Relaxed crystal structures

CaCd4O5 (I4/m), relaxed in r2SCAN:
{"group": "I4/m", "cell": {"a": 7.451, "c": 4.736}, "sites": [["Cd", "8h", 0.1992, 0.4015, 0], ["Ca", "2a", 0, 0, 0], ["O", "2b", 0, 0, 0.5], ["O", "8h", 0.1021, 0.6987, 0]]}

Ag4TeO5 (I4/m), relaxed in r2SCAN:
{"group": "I4/m", "cell": {"a": 8.395, "c": 3.901}, "sites": [["Ag", "8h", 0.142, 0.3822, 0], ["Te", "2a", 0, 0, 0], ["O", "2b", 0, 0, 0.5], ["O", "8h", 0.0848, 0.7866, 0]]}

Ag4TeO5 (I4/m), relaxed in r2SCANh:
{"group": "I4/m", "cell": {"a": 8.418, "c": 3.887}, "sites": [["Ag", "8h", 0.146, 0.3793, 0], ["Te", "2a", 0, 0, 0], ["O", "2b", 0, 0, 0.5], ["O", "8h", 0.0769, 0.7859, 0]]}

Au4O5Te (I-4m2), relaxed in r2SCAN:
{"group": "I-4m2", "cell": {"a": 9.117, "c": 3.812}, "sites": [["Au", "8h", 0.1608, 0.6608, 0.25], ["Te", "2a", 0, 0, 0], ["O", "2b", 0, 0, 0.5], ["O", "8i", 0.2147, 0, 0.9961]]}

Ag4TeO5 (I-4m2), relaxed in r2SCAN:
{"group": "I-4m2", "cell": {"a": 9.03, "c": 3.815}, "sites": [["Ag", "8h", 0.1626, 0.6626, 0.25], ["Te", "2a", 0, 0, 0], ["O", "2b", 0, 0, 0.5], ["O", "8i", 0.2135, 0, 1.0244]]}

Ag4TeO5 (P-1), relaxed in r2SCAN:
{"group": "P-1", "cell": {"a": 6.134, "b": 8.628, "c": 5.87, "alpha": 107.28, "beta": 99.12, "gamma": 104.88}, "sites": [["Ag", "1d", 0.5, 0, 0], ["Ag", "1h", 0.5, 0.5, 0.5], ["Ag", "2i", 0.3285, 0.1071, 0.5531], ["Ag", "2i", 0.8444, 0.3179, 0.5638], ["Ag", "2i", 0.635, 0.382, 0.0118], ["Te", "2i", 0.0618, 0.1972, 0.0261], ["O", "2i", 0.9006, 0.0279, 0.173], ["O", "2i", -0.0121, 0.3765, 0.2438], ["O", "2i", 0.2218, 0.3105, 0.8373], ["O", "2i", 0.7683, 0.1389, 0.7891], ["O", "2i", 0.3564, 0.2437, 0.2514]]}
